Relaxed structures: Fm-3m InTe(100) on P21/c Ba2TiO4(001)

7 cells of InTe(100) on 3 of Ba2TiO4(001), with [013] along [110]; the film is strained by +4.6% and −0.5% in the plane and −0.8% along its normal. The learned potential PET-MAD placed the film on the substrate, for up to three pairs of terminations. DFT then relaxed up to 6 Å on each side of the interface, with the rest of the substrate held and the rest of the film rigid, and the same atoms of each slab alone.

The interface (48 Ba, 28 In, 96 O, 28 Te and 24 Ti atoms), relaxed in r2SCAN+rVV10:
224
Lattice="6.0955 7.6536 0 -12.191 7.6536 0 0 0 46.08" pbc="T T F"
Ba 0.071 3.525 7.097
Ba -6.025 11.179 7.097
Ba 0.071 11.179 7.097
O -1.581 1.701 7.504
O -7.677 9.354 7.504
O -1.581 9.354 7.504
O -10.683 8.99 7.616
O -4.588 8.99 7.616
O 1.508 8.99 7.616
O -3.496 3.996 8.115
O 2.6 3.996 8.115
O -3.496 11.65 8.115
Ti -3.138 2.198 8.237
O -6.742 5.918 8.181
O -0.647 5.918 8.181
Ti -9.234 9.851 8.237
Ti -3.138 9.851 8.237
O -6.742 13.572 8.181
Ba -9.338 6.546 8.307
Ba -3.242 6.546 8.307
Ba 2.853 6.546 8.307
Ba -0.216 1.068 9.773
O 0.004 3.618 9.778
Ba -6.311 8.722 9.773
Ba -0.216 8.722 9.773
O -6.091 11.272 9.778
O 0.004 11.272 9.778
Ti -6.415 5.392 9.864
Ti -0.319 5.392 9.864
O -9.06 9.153 9.934
O -2.964 9.153 9.934
O 3.131 9.153 9.934
Ti -6.415 13.046 9.864
O -4.911 6.275 10.432
O 1.185 6.275 10.432
O -4.91 13.928 10.432
O -7.853 5.856 10.895
O -1.757 5.856 10.895
O 4.338 5.856 10.895
Ba -3.596 3.822 11.16
Ba 2.499 3.822 11.16
Ba -3.596 11.476 11.16
Ba -9.459 7.657 12.232
Ba -3.363 7.657 12.232
Ba 2.732 7.657 12.232
O 0.94 2.032 12.354
O -5.156 9.686 12.354
O 0.94 9.686 12.354
O -2.005 2.486 12.859
O -8.1 10.139 12.859
O -2.005 10.139 12.859
Ti -0.472 1.687 13.446
Ti -6.568 9.341 13.446
Ti -0.472 9.341 13.446
Ba -6.735 5.032 13.52
Ba -0.639 5.032 13.52
O -4.052 5.209 13.541
O 2.043 5.209 13.541
Ba -6.735 12.686 13.52
O -4.052 12.863 13.541
O -6.846 7.57 13.602
O -0.75 7.57 13.602
O 5.345 7.57 13.602
O -9.563 7.737 15.022
O -3.468 7.737 15.022
O 2.628 7.737 15.022
O -0.166 2.444 15.084
Ba -3.579 2.622 15.105
O -6.261 10.098 15.084
O -0.166 10.098 15.084
Ba -9.674 10.275 15.105
Ba -3.579 10.275 15.105
Ti -3.746 5.966 15.179
Ti 2.35 5.966 15.179
Ti -3.746 13.62 15.179
O -2.213 5.168 15.765
O 3.882 5.168 15.765
O -2.213 12.822 15.765
O -5.158 5.622 16.27
O 0.938 5.622 16.27
O -5.158 13.275 16.27
Ba -6.951 7.65 16.392
Ba -0.855 7.65 16.392
Ba 5.24 7.65 16.392
Ba -0.628 3.823 17.472
Ba -6.724 11.477 17.472
Ba -0.628 11.477 17.472
O -2.421 1.795 17.593
O -8.517 9.448 17.593
O -2.421 9.448 17.593
O 0.73 1.341 18.098
O -5.365 8.995 18.098
O 0.73 8.995 18.098
Ti -9.928 9.793 18.685
Ti -3.833 9.793 18.685
Ti 2.263 9.793 18.685
O -4.111 3.91 18.841
O 1.985 3.91 18.841
O -7.413 6.271 18.78
O -1.317 6.271 18.78
O 4.778 6.271 18.78
Ba -10.095 6.448 18.759
Ba -4 6.448 18.759
Ba 2.096 6.448 18.759
O -4.111 11.564 18.841
Ba -0.844 1.205 20.344
O -0.733 3.743 20.262
Ba -6.939 8.859 20.344
Ba -0.844 8.859 20.344
O -9.622 9.036 20.323
O -3.527 9.036 20.323
O 2.569 9.036 20.323
O -6.828 11.397 20.262
O -0.733 11.397 20.262
Ti -7.106 5.514 20.418
Ti -1.011 5.514 20.418
Ti -7.106 13.168 20.418
O -5.574 6.312 21.005
O 0.521 6.312 21.005
O -5.574 13.966 21.005
O -8.518 5.859 21.509
O -2.423 5.859 21.509
O 3.673 5.859 21.509
Ba -4.216 3.83 21.631
Ba 1.88 3.83 21.631
Ba -4.216 11.484 21.631
Ba -10.06 7.657 22.729
Ba 2.065 7.672 22.679
Ba -3.984 7.649 22.752
O -5.808 9.664 22.784
O 0.285 9.756 22.831
O 0.28 2.009 22.922
O -2.681 2.474 23.377
O -8.735 10.161 23.422
O -2.687 10.157 23.381
O 1.425 5.312 23.843
Ti -1.182 1.594 23.938
Ti -7.186 9.306 23.915
Ti -1.139 9.327 23.877
Ba -1.301 4.951 23.986
O -7.477 7.536 24.025
O -1.374 7.544 23.999
Ba -7.457 12.596 24.033
Ba -7.316 5.002 24.15
O 4.519 7.491 24.087
O -4.286 5.268 24.172
O -4.797 12.951 24.163
Ti 1.583 5.968 25.544
O -10.111 7.859 25.52
O -0.804 9.948 25.53
O -0.901 2.162 25.61
Ba -4.298 2.721 25.578
Ba 1.692 2.728 25.586
O -6.749 9.902 25.562
Ba -4.186 10.404 25.649
O -3.874 7.796 25.734
O 1.757 7.787 25.693
Ti -4.357 6.054 25.826
Ti -4.418 13.772 25.751
O 3.101 5.18 26.112
O 0.032 5.419 26.25
O -6.027 5.732 26.303
O -2.921 12.96 26.253
Ba 4.33 7.516 26.746
Ba -1.228 7.61 26.693
O -3.152 5.026 26.827
Ba -7.583 7.63 26.78
O -5.844 13.503 26.936
In -3.124 4.748 28.895
In -5.631 13.442 29.028
Te -0.037 10.188 29.32
Te -2.046 2.167 29.4
In 0.937 3.309 29.521
Te -4.876 6.965 29.522
Te -9.941 7.946 29.491
Te -4.19 11.045 29.475
In -7.72 5.203 29.621
Te 3.774 5.267 29.628
In -7.118 9.972 29.706
Te -0.713 6.085 29.825
In 1.825 7.882 29.962
In -2.38 8.56 30.124
Te 1.043 3.311 32.645
In -5.056 6.926 32.647
In -9.478 8.095 32.615
In -1.624 1.647 32.656
In 3.653 4.958 32.665
Te -7.763 5.471 32.711
Te -6.939 9.907 32.71
In 0.101 10.411 32.674
In -4.332 11.534 32.698
In -0.715 5.788 32.839
Te -3.376 4.376 32.879
Te 1.763 7.618 32.87
Te -2.618 8.814 32.917
Te -5.999 14.217 32.931
Te -1.651 1.638 35.929
Te 3.574 4.918 35.929
Te -0.78 6.012 35.929
Te -5.134 7.105 35.929
Te -9.488 8.198 35.929
Te 0.091 10.385 35.929
Te -4.263 11.479 35.929
In 0.967 3.271 36.094
In -3.387 4.364 36.094
In -7.741 5.457 36.094
In 1.838 7.644 36.094
In -2.516 8.738 36.094
In -6.87 9.831 36.094
In -5.999 14.204 36.094
In -1.652 1.633 38.948
In 3.572 4.913 38.948
In -0.781 6.006 38.948
In -5.135 7.1 38.948
In -9.489 8.193 38.948
In 0.089 10.38 38.948
In -4.264 11.473 38.948
Te 0.962 3.279 39.173
Te -3.392 4.372 39.173
Te -7.746 5.465 39.173
Te 1.833 7.652 39.173
Te -2.521 8.746 39.173
Te -6.875 9.839 39.173
Te -6.005 14.213 39.173

The strained slab of Fm-3m InTe(100) alone (28 In and 28 Te atoms), relaxed in r2SCAN+rVV10:
56
Lattice="6.0955 7.6536 0 -12.191 7.6536 0 0 0 23.04" pbc="T T F"
Te -1.669 1.694 6.649
Te 3.556 4.974 6.649
Te -0.798 6.067 6.649
Te -5.152 7.161 6.649
Te -9.506 8.254 6.649
Te 0.073 10.441 6.649
Te -4.281 11.534 6.649
In 0.948 3.327 6.963
In -3.406 4.42 6.963
In -7.76 5.513 6.963
In 1.819 7.7 6.963
In -2.535 8.794 6.963
In -6.889 9.887 6.963
In -6.018 14.261 6.963
In -1.664 1.689 9.743
In 3.561 4.969 9.743
In -0.793 6.062 9.743
In -5.147 7.156 9.743
In -9.501 8.249 9.743
In 0.077 10.436 9.743
In -4.276 11.529 9.743
Te 0.944 3.336 9.947
Te -3.41 4.43 9.947
Te -7.764 5.523 9.947
Te 1.814 7.71 9.947
Te -2.54 8.803 9.947
Te -6.894 9.897 9.947
Te -6.023 14.27 9.947
Te -1.668 1.7 13.041
Te 3.556 4.98 13.041
Te -0.798 6.073 13.041
Te -5.152 7.167 13.041
Te -9.505 8.26 13.041
Te 0.073 10.447 13.041
Te -4.281 11.54 13.041
In 0.949 3.332 13.206
In -3.405 4.426 13.206
In -7.759 5.519 13.206
In 1.82 7.706 13.206
In -2.534 8.799 13.206
In -6.888 9.893 13.206
In -6.017 14.266 13.206
In -1.67 1.695 16.059
In 3.555 4.975 16.059
In -0.799 6.068 16.059
In -5.153 7.162 16.059
In -9.507 8.255 16.059
In 0.072 10.442 16.059
In -4.282 11.535 16.059
Te 0.944 3.34 16.285
Te -3.41 4.434 16.285
Te -7.764 5.527 16.285
Te 1.815 7.714 16.285
Te -2.539 8.807 16.285
Te -6.893 9.901 16.285
Te -6.022 14.274 16.285
